Relaxed structures from a DFT study of a C dangling bond (backed by three Si) near the interface of Al2O3 on 4H-SiC(0001)

They can include metastable forms and reference structures, such as a clean host or a free molecule. Learned potentials proposed many of the starting structures, and made any amorphous part.

A periodic cell (Al50C75H3O81Si75, charge -1), relaxed in r2SCAN:
284
Lattice="11.0974 0 0 -0.4268 11.0892 0 0.2194 0.2714 24.2736" pbc="T T T"
C 8.163 0.79 0.114
C 5.141 1.516 0.247
C 10.314 3.068 0.22
C 7.299 3.736 0.211
C 4.269 4.437 0.179
C 6.472 6.648 0.227
C 0.424 8.198 0.208
C 5.572 9.617 0.175
C 0.041 0.076 0.3
C 3.416 7.497 0.278
C 8.662 8.904 0.26
C 2.577 10.463 0.289
C 2.205 2.326 0.371
C 1.276 5.226 0.378
C 9.443 5.969 0.428
Si 6.412 0.308 0.737
Si 8.587 2.509 0.781
Si 5.574 3.198 0.793
Si 4.726 6.173 0.766
Si 6.871 8.397 0.789
Si 3.539 1.079 0.943
Si 0.454 1.829 0.875
Si 7.71 5.432 0.9
Si 1.69 7.005 0.865
Si 3.911 9.199 0.891
Si 0.866 9.891 0.887
Si 8.976 10.679 0.852
Si 2.629 4.043 0.992
Si 10.69 4.729 1.049
Si 9.899 7.69 0.985
C 6.456 0.287 2.71
C 8.585 2.512 2.721
C 5.59 3.266 2.743
C 4.724 6.218 2.709
C 6.893 8.43 2.713
C 3.451 1.048 2.817
C 0.477 1.794 2.775
C 2.605 4.016 2.844
C 7.719 5.463 2.789
C 1.737 6.958 2.776
C 9.867 7.697 2.842
C 3.878 9.194 2.772
C 0.899 9.914 2.78
C 9.007 10.658 2.754
C 10.704 4.731 2.882
Si 6.869 2.017 3.347
Si 1.749 0.552 3.407
Si 9.854 1.295 3.385
Si 3.905 2.774 3.419
Si 8.98 4.223 3.426
Si 6.003 4.98 3.379
Si 3.036 5.748 3.409
Si 8.145 7.195 3.402
Si 5.172 7.94 3.353
Si 2.176 8.684 3.405
Si 10.284 9.434 3.413
Si 7.294 10.161 3.365
Si 4.332 10.911 3.394
Si 0.9 3.501 3.453
Si 0.047 6.469 3.456
C 1.747 0.548 5.305
C 9.859 1.294 5.293
C 6.872 2.023 5.271
C 3.891 2.771 5.313
C 0.902 3.502 5.333
C 8.996 4.238 5.318
C 6.01 4.991 5.288
C 3.035 5.735 5.308
C 0.047 6.464 5.336
C 8.148 7.203 5.3
C 5.167 7.942 5.27
C 2.179 8.68 5.304
C 10.288 9.431 5.305
C 7.3 10.154 5.277
C 4.316 10.899 5.294
Si 6.449 0.298 5.905
Si 3.46 1.041 5.917
Si 0.47 1.775 5.932
Si 8.567 2.514 5.921
Si 5.603 3.263 5.912
Si 2.613 4.003 5.932
Si 10.71 4.734 5.941
Si 7.717 5.479 5.921
Si 4.743 6.224 5.921
Si 1.756 6.958 5.941
Si 9.856 7.703 5.926
Si 6.869 8.436 5.914
Si 3.891 9.175 5.916
Si 0.9 9.912 5.927
Si 9.001 10.657 5.914
C 6.441 0.294 7.799
C 3.46 1.042 7.808
C 0.475 1.774 7.821
C 8.567 2.517 7.816
C 5.606 3.267 7.807
C 2.612 4.001 7.823
C 10.713 4.733 7.828
C 7.73 5.485 7.809
C 4.744 6.223 7.817
C 1.755 6.948 7.83
C 9.859 7.705 7.807
C 6.866 8.434 7.809
C 3.885 9.173 7.818
C 0.904 9.902 7.816
C 9.002 10.658 7.805
Si 8.135 0.787 8.438
Si 5.172 1.539 8.423
Si 2.188 2.274 8.445
Si 10.278 3 8.437
Si 4.324 4.494 8.441
Si 9.434 5.985 8.445
Si 8.572 8.931 8.44
Si 2.607 10.411 8.45
Si 10.718 11.131 8.434
Si 7.307 3.775 8.455
Si 1.326 5.222 8.459
Si 6.454 6.708 8.457
Si 3.461 7.449 8.455
Si 0.469 8.176 8.451
Si 5.592 9.662 8.458
C 8.115 0.781 10.337
C 5.172 1.551 10.299
C 10.267 2.986 10.322
C 4.324 4.487 10.341
C 9.452 6 10.319
C 6.462 6.702 10.348
C 0.479 8.162 10.348
C 8.569 8.937 10.321
C 10.723 11.116 10.321
C 2.195 2.28 10.36
C 7.316 3.796 10.376
C 1.326 5.205 10.367
C 3.452 7.443 10.358
C 5.582 9.655 10.37
C 2.606 10.422 10.359
Si 0.471 1.761 10.905
Si 8.55 2.502 10.9
Si 5.615 3.265 10.93
Si 10.687 4.727 10.945
Si 8.993 10.656 10.912
Si 6.401 0.296 10.981
Si 3.485 1.064 10.959
Si 2.621 4.002 10.953
Si 7.783 5.539 11.039
Si 4.759 6.218 10.952
Si 1.748 6.92 10.971
Si 9.854 7.722 10.964
Si 6.87 8.422 11.003
Si 3.874 9.165 10.962
Si 0.903 9.881 10.953
H 0.5 1.714 12.38
H 4.724 6.191 12.444
O 10.584 4.671 12.53
O 9.071 10.738 12.548
O 6.181 0.353 12.614
O 3.628 1.151 12.637
O 8.43 2.443 12.563
O 5.599 3.191 12.605
O 2.769 4.017 12.637
O 1.829 6.874 12.637
O 9.747 7.898 12.62
O 6.91 8.286 12.603
O 3.754 9.257 12.617
O 0.884 9.682 12.599
O 8.005 5.7 12.672
Al 4.251 10.831 13.484
Al 3.996 2.892 13.574
Al 8.117 7.432 13.564
Al 9.35 4.123 13.66
Al 2.006 8.495 13.681
Al 10.172 9.443 13.696
Al 9.569 1.056 13.751
Al 6.902 2.361 13.752
Al 2.553 5.432 13.934
O 10.323 2.635 14.134
O 10.495 11.136 14.403
O 7.964 1.03 14.605
O 5.131 1.935 14.64
O 7.735 3.774 14.592
O 8.7 8.916 14.62
O 2.717 10.159 14.598
O 3.933 4.395 14.738
O 2.881 7.094 14.731
O 0.47 8.765 14.78
O 2.047 1.717 14.857
Al 1.106 11.087 14.879
O 1.261 4.572 14.961
O 9.761 5.244 15.047
Al 0.705 2.824 15.051
O 5.17 10.44 15.124
O 7.619 6.825 15.239
Al 7.938 5.14 15.735
Al 6.689 11.178 15.778
Al 0.131 5.508 15.986
Al 3.835 9.616 16.063
Al 8.147 8.388 16.226
Al 4.748 1.398 16.264
Al 4.447 4.407 16.425
Al 2.84 7.171 16.492
O 10.969 2.401 16.627
O 0.976 6.902 16.63
Al 0.374 8.63 16.612
O 0.598 10.709 16.618
O 6.242 4.387 16.757
O 4.533 8.003 16.83
O 2.316 8.896 16.838
O 6.413 1.392 16.888
O 7.369 10.013 16.898
O 3.486 11.126 17.011
O 4.059 2.79 17.149
O 9.704 8.466 17.151
O 8.898 5.073 17.316
O 3.254 5.542 17.27
Al 0.249 0.975 17.594
O 0.352 4.714 17.639
Al 6.862 2.951 17.708
O 7.288 7.443 17.715
Al 10.053 3.574 17.758
Al 1.935 10.458 17.848
O 8.547 2.638 18.103
Al 5.625 7.776 18.22
O 1.875 1.111 18.38
Al 1.884 5.173 18.426
Al 8.643 6.481 18.366
O 9.671 11.213 18.54
Al 3.3 2.133 18.608
O 0.586 9.069 18.608
Al 7.126 10.307 18.685
O 5.546 9.481 18.889
Al 9.904 9.086 18.988
O 10.68 2.58 19.209
O 2.386 3.568 19.214
O 2.704 9.997 19.337
Al 9.158 1.449 19.407
O 6.157 3.468 19.352
O 9.828 7.239 19.42
O 7.392 0.804 19.53
O 4.627 1.183 19.464
O 5.355 6.464 19.526
O 8.186 9.289 19.609
O 1.694 6.441 19.684
Al 4.312 10.467 19.68
O 8.131 5.508 19.763
Al 1.786 8.421 19.83
Al 6.47 5.121 19.954
Al 1.035 2.828 20.14
Al 5.904 2.073 20.479
O 3.385 8.132 20.601
Al 9.434 6.288 20.929
O 10.203 9.708 20.939
O 1.553 1.361 21.062
Al 4.419 6.895 21.092
O 9.633 1.168 21.198
O 0.666 4.184 21.182
Al 1.512 5.81 21.44
Al 8.514 9.191 21.411
O 4.501 10.332 21.44
Al 11.174 0.266 21.493
O 4.413 2.588 21.549
O 1.361 9.083 21.508
O 3.422 5.462 21.61
O 7.236 2.362 21.746
O 11.022 6.849 21.734
O 8.275 7.398 21.703
O 6.441 5.155 21.785
O 5.728 7.896 21.861
O 9.246 4.697 22.014
O 7.269 10.374 21.955
Al 3.016 9.327 22.05
Al 3.059 1.44 22.166
Al 8.256 0.961 22.381
Al 7.65 3.957 22.526
Al -0.006 8.525 22.534
Al 5.753 9.624 22.493
Al 3.965 4.044 22.634
Al 6.881 6.795 22.576
Al 10.837 4.202 22.737
O 2.72 10.927 23.035
O 0.356 0.319 23.148
O 3.497 8.008 23.114
O 9.358 9.136 23.114
O 2.594 2.831 23.163
O 1.214 5.261 23.221
H 9.714 6.287 23.614

A periodic cell (Al50C75H3O81Si75, net moment 1 μB), relaxed in r2SCAN:
284
Lattice="11.0974 0 0 -0.4268 11.0892 0 0.2194 0.2714 24.2736" pbc="T T T"
C 8.173 0.785 0.112
C 10.315 3.069 0.217
C 7.307 3.739 0.206
C 4.269 4.432 0.172
C 6.474 6.645 0.219
C 0.427 8.195 0.202
C 5.573 9.613 0.168
C 0.048 0.077 0.29
C 3.418 7.502 0.276
C 8.666 8.902 0.256
C 2.577 10.462 0.282
C 5.167 1.514 0.431
C 2.199 2.327 0.368
C 1.281 5.225 0.372
C 9.45 5.969 0.422
Si 6.478 0.251 0.771
Si 8.594 2.51 0.785
Si 5.6 3.272 0.828
Si 4.729 6.181 0.762
Si 6.881 8.389 0.784
Si 0.445 1.829 0.878
Si 7.721 5.44 0.897
Si 1.692 7.005 0.864
Si 3.912 9.197 0.897
Si 0.862 9.883 0.881
Si 8.99 10.67 0.851
Si 3.467 1.06 0.976
Si 2.627 4.044 0.996
Si 10.694 4.729 1.048
Si 9.904 7.688 0.983
C 6.457 0.289 2.717
C 8.588 2.513 2.72
C 4.725 6.218 2.703
C 6.895 8.429 2.707
C 3.454 1.049 2.829
C 0.479 1.794 2.774
C 5.592 3.265 2.75
C 2.607 4.016 2.842
C 7.722 5.463 2.784
C 1.739 6.958 2.772
C 9.871 7.697 2.838
C 3.88 9.196 2.772
C 0.902 9.915 2.774
C 9.012 10.658 2.75
C 10.707 4.732 2.879
Si 1.739 0.548 3.417
Si 9.857 1.294 3.39
Si 6.881 2.021 3.358
Si 3.902 2.781 3.431
Si 8.985 4.226 3.429
Si 6.008 4.992 3.386
Si 3.036 5.751 3.412
Si 8.15 7.196 3.403
Si 5.175 7.94 3.355
Si 2.176 8.682 3.409
Si 10.288 9.431 3.415
Si 7.306 10.152 3.37
Si 4.332 10.903 3.406
Si 0.899 3.502 3.457
Si 0.05 6.469 3.458
C 1.749 0.548 5.306
C 9.861 1.295 5.292
C 6.873 2.023 5.271
C 3.894 2.771 5.314
C 0.903 3.503 5.333
C 8.998 4.238 5.316
C 6.012 4.991 5.286
C 3.036 5.736 5.306
C 0.049 6.465 5.334
C 8.15 7.204 5.297
C 5.169 7.942 5.267
C 2.18 8.681 5.302
C 10.29 9.431 5.303
C 7.301 10.155 5.274
C 4.318 10.9 5.295
Si 6.452 0.298 5.911
Si 3.461 1.042 5.924
Si 0.471 1.777 5.937
Si 8.572 2.516 5.926
Si 5.605 3.264 5.918
Si 2.613 4.006 5.937
Si 10.712 4.735 5.945
Si 7.721 5.48 5.924
Si 4.743 6.224 5.924
Si 1.757 6.958 5.945
Si 9.858 7.704 5.928
Si 6.87 8.435 5.917
Si 3.892 9.173 5.92
Si 0.901 9.911 5.932
Si 9.004 10.658 5.917
C 6.443 0.295 7.798
C 3.461 1.043 7.808
C 0.477 1.775 7.82
C 8.568 2.517 7.815
C 5.608 3.268 7.806
C 2.613 4.001 7.822
C 10.714 4.734 7.827
C 7.731 5.486 7.807
C 4.745 6.223 7.815
C 1.757 6.949 7.829
C 9.861 7.705 7.806
C 6.868 8.435 7.807
C 3.887 9.174 7.817
C 0.905 9.903 7.816
C 9.003 10.658 7.803
Si 8.137 0.788 8.44
Si 5.174 1.539 8.426
Si 2.189 2.275 8.448
Si 10.28 3.001 8.44
Si 4.325 4.495 8.443
Si 9.436 5.986 8.447
Si 8.573 8.931 8.441
Si 10.719 11.131 8.437
Si 7.309 3.776 8.457
Si 1.327 5.223 8.461
Si 6.456 6.708 8.459
Si 3.462 7.449 8.457
Si 0.471 8.176 8.453
Si 5.593 9.662 8.46
Si 2.608 10.412 8.453
C 8.116 0.782 10.336
C 5.174 1.552 10.299
C 10.268 2.987 10.322
C 4.325 4.488 10.339
C 9.453 6.001 10.319
C 6.463 6.703 10.347
C 0.479 8.163 10.348
C 8.569 8.938 10.32
C 10.724 11.117 10.321
C 2.195 2.28 10.359
C 7.318 3.797 10.374
C 1.327 5.205 10.366
C 3.453 7.443 10.356
C 5.582 9.655 10.368
C 2.607 10.423 10.358
Si 0.472 1.762 10.907
Si 8.551 2.503 10.901
Si 5.618 3.267 10.928
Si 10.688 4.728 10.946
Si 8.993 10.656 10.912
Si 6.402 0.295 10.982
Si 3.486 1.065 10.961
Si 2.621 4.003 10.952
Si 7.784 5.54 11.039
Si 4.76 6.219 10.953
Si 1.748 6.92 10.97
Si 9.854 7.723 10.965
Si 6.87 8.423 11.003
Si 3.874 9.165 10.962
Si 0.904 9.883 10.954
H 0.502 1.715 12.382
H 4.726 6.191 12.444
O 10.585 4.673 12.53
O 9.07 10.739 12.547
O 6.179 0.349 12.614
O 3.629 1.154 12.639
O 8.429 2.445 12.563
O 5.603 3.195 12.601
O 2.771 4.018 12.634
O 1.829 6.873 12.635
O 9.745 7.9 12.619
O 6.908 8.287 12.602
O 3.753 9.256 12.616
O 0.885 9.686 12.6
O 8.005 5.7 12.672
Al 4.248 10.831 13.481
Al 4.004 2.902 13.569
Al 8.114 7.433 13.563
Al 9.35 4.125 13.66
Al 2.005 8.491 13.679
Al 10.168 9.443 13.694
Al 9.565 1.058 13.752
Al 6.902 2.366 13.755
Al 2.551 5.433 13.93
O 10.322 2.636 14.134
O 10.49 11.135 14.405
O 7.962 1.033 14.608
O 5.136 1.949 14.639
O 7.734 3.776 14.593
O 8.697 8.918 14.619
O 2.715 10.156 14.601
O 3.933 4.401 14.732
O 2.877 7.095 14.729
O 0.467 8.758 14.775
O 2.042 1.71 14.87
Al 1.103 11.083 14.87
O 1.262 4.569 14.959
O 9.758 5.246 15.049
Al 0.704 2.822 15.052
O 5.157 10.458 15.133
O 7.616 6.828 15.24
Al 7.937 5.143 15.73
Al 6.687 11.182 15.779
Al 0.132 5.507 15.979
Al 3.826 9.621 16.065
Al 8.145 8.39 16.222
Al 4.742 1.389 16.252
Al 4.442 4.407 16.418
Al 2.84 7.171 16.489
O 10.958 2.399 16.629
O 0.975 6.899 16.634
Al 0.372 8.626 16.601
O 0.591 10.693 16.612
O 6.233 4.39 16.762
O 4.532 8.008 16.823
O 2.312 8.893 16.846
O 6.402 1.386 16.896
O 7.366 10.017 16.901
O 3.476 11.129 17.025
O 4.054 2.787 17.138
O 9.703 8.467 17.149
O 8.886 5.068 17.317
O 3.253 5.543 17.267
Al 0.235 0.956 17.563
O 0.343 4.711 17.634
Al 6.849 2.951 17.697
O 7.291 7.447 17.716
Al 10.038 3.575 17.75
Al 1.922 10.453 17.853
O 8.53 2.629 18.09
Al 5.627 7.78 18.205
O 1.848 1.111 18.376
Al 1.876 5.177 18.411
Al 8.642 6.479 18.36
O 9.659 11.224 18.539
Al 3.282 2.126 18.582
O 0.58 9.075 18.614
Al 7.12 10.314 18.684
O 5.542 9.484 18.887
Al 9.898 9.079 18.975
O 10.641 2.613 19.227
O 2.382 3.566 19.205
O 2.695 10.002 19.347
Al 9.151 1.462 19.399
O 6.159 3.457 19.362
O 9.824 7.241 19.418
O 4.599 1.195 19.482
O 5.357 6.458 19.513
O 7.371 0.811 19.554
O 8.185 9.299 19.61
O 1.691 6.44 19.679
Al 4.306 10.475 19.668
O 8.133 5.508 19.765
Al 1.78 8.422 19.828
Al 6.472 5.115 19.942
Al 1.018 2.835 20.113
Al 5.922 2.047 20.468
O 3.377 8.126 20.604
Al 9.435 6.287 20.921
O 10.205 9.7 20.945
O 1.532 1.365 21.042
Al 4.423 6.888 21.058
O 9.627 1.161 21.197
O 0.677 4.181 21.182
Al 1.509 5.812 21.425
Al 8.517 9.185 21.405
O 4.51 10.327 21.431
Al 11.166 0.26 21.484
O 1.365 9.096 21.514
O 4.446 2.546 21.629
O 3.425 5.461 21.599
O 11.025 6.847 21.731
O 8.282 7.395 21.709
O 7.22 2.342 21.786
O 6.444 5.145 21.781
O 5.726 7.879 21.85
O 9.251 4.691 22.013
Al 3.025 9.329 22.036
O 7.271 10.361 21.963
Al 3.007 1.439 22.131
Al 8.265 0.944 22.373
Al 7.659 3.956 22.515
Al -0.006 8.525 22.523
Al 5.753 9.601 22.477
Al 3.951 4.056 22.618
Al 6.882 6.785 22.565
Al 10.845 4.199 22.73
O 2.754 10.954 23.034
O 0.385 0.344 23.14
O 3.512 8.035 23.121
O 9.364 9.146 23.115
O 2.594 2.822 23.166
O 1.224 5.257 23.217
H 9.722 6.288 23.608

A periodic cell (Al50C75H3O81Si75, charge +1), relaxed in r2SCAN:
284
Lattice="11.0974 0 0 -0.4268 11.0892 0 0.2194 0.2714 24.2736" pbc="T T T"
C 8.185 0.784 0.106
C 10.32 3.067 0.213
C 7.313 3.738 0.204
C 4.271 4.427 0.172
C 6.476 6.643 0.213
C 0.429 8.191 0.199
C 5.575 9.607 0.163
C 0.057 0.075 0.281
C 3.419 7.501 0.274
C 8.671 8.9 0.252
C 2.584 10.459 0.283
C 2.205 2.329 0.363
C 1.283 5.22 0.362
C 9.453 5.968 0.418
C 5.186 1.511 0.54
Si 6.503 0.232 0.745
Si 8.601 2.511 0.785
Si 5.618 3.286 0.835
Si 4.738 6.183 0.765
Si 6.887 8.384 0.781
Si 8.999 10.667 0.849
Si 0.448 1.829 0.878
Si 7.726 5.444 0.895
Si 1.694 7.005 0.866
Si 3.918 9.197 0.901
Si 0.866 9.877 0.881
Si 3.456 1.053 0.994
Si 2.632 4.044 1
Si 10.695 4.728 1.046
Si 9.908 7.686 0.981
C 6.442 0.305 2.722
C 8.588 2.515 2.717
C 4.724 6.223 2.701
C 6.894 8.43 2.703
C 9.012 10.66 2.746
C 3.449 1.054 2.849
C 0.477 1.795 2.772
C 5.59 3.267 2.771
C 2.606 4.019 2.842
C 7.722 5.466 2.781
C 1.738 6.959 2.771
C 9.87 7.697 2.835
C 3.878 9.199 2.772
C 0.9 9.915 2.772
C 10.707 4.732 2.876
Si 1.726 0.547 3.424
Si 9.856 1.297 3.391
Si 6.887 2.028 3.363
Si 3.895 2.787 3.443
Si 8.986 4.229 3.429
Si 6.01 5.007 3.389
Si 3.035 5.755 3.417
Si 8.151 7.197 3.403
Si 5.174 7.944 3.358
Si 2.173 8.683 3.412
Si 10.287 9.429 3.417
Si 7.313 10.146 3.361
Si 4.323 10.902 3.414
Si 0.897 3.504 3.459
Si 0.048 6.47 3.46
C 1.745 0.55 5.309
C 9.859 1.298 5.289
C 6.871 2.027 5.272
C 3.889 2.775 5.321
C 0.901 3.506 5.332
C 8.996 4.241 5.313
C 6.008 4.993 5.287
C 3.033 5.738 5.306
C 0.046 6.467 5.333
C 8.146 7.207 5.294
C 5.165 7.944 5.266
C 2.176 8.682 5.302
C 10.286 9.434 5.301
C 7.294 10.161 5.266
C 4.314 10.903 5.299
Si 6.448 0.302 5.914
Si 3.454 1.044 5.93
Si 0.467 1.782 5.94
Si 8.572 2.521 5.928
Si 5.603 3.269 5.923
Si 2.607 4.011 5.944
Si 10.709 4.739 5.947
Si 7.721 5.484 5.925
Si 4.738 6.228 5.928
Si 1.753 6.96 5.948
Si 9.855 7.706 5.93
Si 6.865 8.436 5.916
Si 3.886 9.172 5.925
Si 0.896 9.911 5.935
Si 9.003 10.663 5.916
C 6.439 0.298 7.796
C 3.457 1.045 7.808
C 0.473 1.777 7.819
C 8.565 2.52 7.813
C 5.604 3.271 7.806
C 2.609 4.004 7.824
C 10.71 4.737 7.826
C 7.727 5.489 7.804
C 4.741 6.226 7.814
C 1.752 6.952 7.828
C 9.857 7.708 7.804
C 6.864 8.44 7.802
C 3.882 9.176 7.816
C 0.901 9.905 7.815
C 8.998 10.661 7.798
Si 8.134 0.791 8.441
Si 5.17 1.542 8.429
Si 10.277 3.005 8.442
Si 4.321 4.499 8.447
Si 9.433 5.99 8.448
Si 8.57 8.935 8.442
Si 10.716 11.134 8.438
Si 2.185 2.278 8.452
Si 7.306 3.78 8.46
Si 1.323 5.227 8.465
Si 6.452 6.712 8.46
Si 3.458 7.452 8.46
Si 0.467 8.179 8.456
Si 5.589 9.664 8.461
Si 2.603 10.414 8.456
C 8.113 0.785 10.334
C 5.171 1.554 10.298
C 10.265 2.99 10.32
C 4.322 4.491 10.339
C 9.45 6.005 10.317
C 6.459 6.707 10.343
C 0.476 8.166 10.347
C 8.566 8.941 10.317
C 10.721 11.12 10.319
C 2.193 2.282 10.359
C 7.315 3.8 10.373
C 1.323 5.208 10.366
C 3.45 7.446 10.356
C 5.579 9.658 10.364
C 2.604 10.425 10.357
Si 0.469 1.763 10.909
Si 8.548 2.506 10.904
Si 5.615 3.269 10.931
Si 10.684 4.73 10.948
Si 8.991 10.659 10.914
Si 6.4 0.297 10.983
Si 3.483 1.066 10.963
Si 2.618 4.005 10.955
Si 7.779 5.544 11.041
Si 4.757 6.222 10.954
Si 1.744 6.922 10.973
Si 9.85 7.725 10.966
Si 6.867 8.426 11.003
Si 3.872 9.167 10.964
Si 0.901 9.884 10.957
H 0.5 1.717 12.383
H 4.727 6.195 12.445
O 10.576 4.676 12.53
O 9.068 10.742 12.547
O 6.178 0.349 12.612
O 3.627 1.154 12.639
O 8.427 2.448 12.563
O 5.601 3.196 12.6
O 2.768 4.018 12.633
O 1.827 6.874 12.634
O 9.741 7.902 12.618
O 6.904 8.293 12.601
O 3.753 9.258 12.615
O 0.884 9.688 12.6
O 7.996 5.709 12.67
Al 4.248 10.831 13.482
Al 4.002 2.901 13.571
Al 8.108 7.437 13.563
Al 9.352 4.118 13.666
Al 2.004 8.488 13.681
Al 10.167 9.441 13.696
Al 9.566 1.054 13.756
Al 6.901 2.367 13.757
Al 2.552 5.431 13.933
O 10.325 2.632 14.134
O 10.491 11.132 14.406
O 7.961 1.034 14.607
O 5.139 1.948 14.637
O 7.734 3.776 14.593
O 8.694 8.921 14.617
O 2.714 10.155 14.601
O 3.933 4.399 14.73
O 2.877 7.094 14.728
O 0.466 8.751 14.772
O 2.045 1.709 14.868
Al 1.106 11.083 14.867
O 1.262 4.568 14.958
Al 0.706 2.821 15.052
O 9.758 5.244 15.051
O 5.155 10.463 15.136
O 7.617 6.829 15.241
Al 7.936 5.144 15.729
Al 6.69 11.18 15.778
Al 0.133 5.506 15.977
Al 3.826 9.62 16.066
Al 4.745 1.383 16.249
Al 8.147 8.389 16.22
Al 4.444 4.404 16.415
Al 2.844 7.169 16.487
O 10.96 2.394 16.63
O 0.979 6.895 16.638
Al 0.376 8.622 16.596
O 0.595 10.688 16.609
O 6.234 4.391 16.762
O 4.534 8.009 16.819
O 2.313 8.89 16.847
O 6.403 1.381 16.899
O 7.367 10.016 16.902
O 3.477 11.127 17.033
O 4.057 2.782 17.134
O 9.706 8.466 17.146
O 8.882 5.061 17.318
O 3.258 5.541 17.264
Al 0.236 0.947 17.555
O 0.342 4.707 17.632
Al 6.852 2.95 17.689
Al 10.037 3.571 17.746
O 7.296 7.447 17.718
Al 1.922 10.447 17.854
O 8.531 2.62 18.086
Al 5.632 7.78 18.195
O 1.845 1.107 18.381
Al 1.877 5.175 18.4
Al 8.645 6.474 18.357
O 9.663 11.221 18.541
Al 3.282 2.122 18.572
O 0.58 9.077 18.617
Al 7.12 10.313 18.682
O 5.544 9.48 18.891
Al 9.897 9.076 18.963
O 10.635 2.618 19.233
O 2.386 3.564 19.202
O 2.7 9.992 19.348
Al 9.157 1.462 19.394
O 6.166 3.45 19.362
O 9.824 7.241 19.416
O 4.595 1.197 19.491
O 5.361 6.452 19.503
O 7.368 0.81 19.567
O 8.189 9.302 19.609
O 1.694 6.436 19.674
Al 4.308 10.478 19.66
O 8.137 5.507 19.768
Al 1.779 8.42 19.825
Al 6.477 5.108 19.931
Al 1.022 2.831 20.103
Al 5.94 2.033 20.457
O 3.368 8.114 20.616
Al 9.438 6.286 20.915
O 1.536 1.363 21.043
Al 4.429 6.877 21.035
O 10.208 9.688 20.956
O 9.635 1.152 21.194
O 0.688 4.174 21.184
Al 1.514 5.809 21.413
Al 8.517 9.18 21.399
O 4.508 10.323 21.428
Al 11.175 0.252 21.475
O 1.367 9.11 21.515
O 3.432 5.459 21.601
O 4.464 2.532 21.654
O 11.031 6.843 21.729
O 8.285 7.392 21.712
O 7.225 2.334 21.797
O 6.444 5.138 21.778
O 5.721 7.869 21.847
O 9.255 4.689 22.015
Al 3.027 9.327 22.028
O 7.271 10.353 21.967
Al 3.009 1.438 22.123
Al 8.274 0.936 22.36
Al 7.664 3.954 22.506
Al -0.008 8.527 22.509
Al 5.751 9.59 22.465
Al 3.959 4.054 22.609
Al 6.882 6.778 22.555
Al 10.849 4.196 22.721
O 2.765 10.961 23.044
O 0.386 0.341 23.137
O 3.517 8.053 23.134
O 9.364 9.143 23.118
O 2.595 2.821 23.168
O 1.228 5.258 23.217
H 9.725 6.287 23.604
